Relaxed structures: Ca3Al3Sn2NbO14

In Ca3Al3Sn2NbO14, every Nb atom was replaced by V, Sb or Ta. Each began in the structure of Ca3Al3Sn2NbO14, and the atoms and the lattice relaxed within its symmetry.

Ca3Al3Sn2NbO14 (P321), unstable to distortion according to a learned potential, relaxed in HSE06 (VASP):
{"group": "P321", "cell": {"a": 8.209, "c": 5.046}, "sites": [["Al", "3f", 0, 0.7623, 0.5], ["Ca", "3e", 0, 0.4217, 0], ["Nb", "1a", 0, 0, 0], ["O", "2d", "1/3", "2/3", 0.8503], ["O", "6g", 0.0754, 0.2156, 0.7542], ["O", "6g", 0.1308, 0.6865, 0.3046], ["Sn", "2d", "1/3", "2/3", 0.4723]]}

Ca3Al3Sn2VO14 (P321), unstable to distortion according to a learned potential, relaxed in PBEsol (VASP):
{"group": "P321", "cell": {"a": 8.121, "c": 4.959}, "sites": [["Al", "3f", 0, 0.7715, 0.5], ["Ca", "3e", 0, 0.4183, 0], ["O", "2d", "1/3", "2/3", 0.8569], ["O", "6g", 0.0639, 0.206, 0.7607], ["O", "6g", 0.129, 0.6899, 0.2983], ["Sn", "2d", "1/3", "2/3", 0.4696], ["V", "1a", 0, 0, 0]]}

Ca3Al3Sn2SbO14 (P321), relaxed in PBEsol (VASP):
{"group": "P321", "cell": {"a": 8.159, "c": 5.088}, "sites": [["Al", "3f", 0, 0.7646, 0.5], ["Ca", "3e", 0, 0.4256, 0], ["O", "2d", "1/3", "2/3", 0.8535], ["O", "6g", 0.0723, 0.2172, 0.752], ["O", "6g", 0.1292, 0.6857, 0.3014], ["Sb", "1a", 0, 0, 0], ["Sn", "2d", "1/3", "2/3", 0.4754]]}

Ca3Al3Sn2SbO14 (P321), relaxed in r2SCAN (VASP):
{"group": "P321", "cell": {"a": 8.215, "c": 5.066}, "sites": [["Al", "3f", 0, 0.7623, 0.5], ["Ca", "3e", 0, 0.4233, 0], ["O", "2d", "1/3", "2/3", 0.8534], ["O", "6g", 0.0771, 0.2167, 0.7539], ["O", "6g", 0.1314, 0.6879, 0.3043], ["Sb", "1a", 0, 0, 0], ["Sn", "2d", "1/3", "2/3", 0.4744]]}

Ca3Al3Sn2TaO14 (P321), relaxed in PBEsol (VASP):
{"group": "P321", "cell": {"a": 8.161, "c": 5.056}, "sites": [["Al", "3f", 0, 0.7637, 0.5], ["Ca", "3e", 0, 0.4228, 0], ["O", "2d", "1/3", "2/3", 0.8535], ["O", "6g", 0.0722, 0.217, 0.7529], ["O", "6g", 0.1286, 0.6853, 0.299], ["Sn", "2d", "1/3", "2/3", 0.4733], ["Ta", "1a", 0, 0, 0]]}

Ca3Al3Sn2TaO14 (P321), relaxed in r2SCAN (VASP):
{"group": "P321", "cell": {"a": 8.214, "c": 5.05}, "sites": [["Al", "3f", 0, 0.7611, 0.5], ["Ca", "3e", 0, 0.4215, 0], ["O", "2d", "1/3", "2/3", 0.8526], ["O", "6g", 0.0768, 0.2172, 0.7533], ["O", "6g", 0.1305, 0.6868, 0.3022], ["Sn", "2d", "1/3", "2/3", 0.4726], ["Ta", "1a", 0, 0, 0]]}
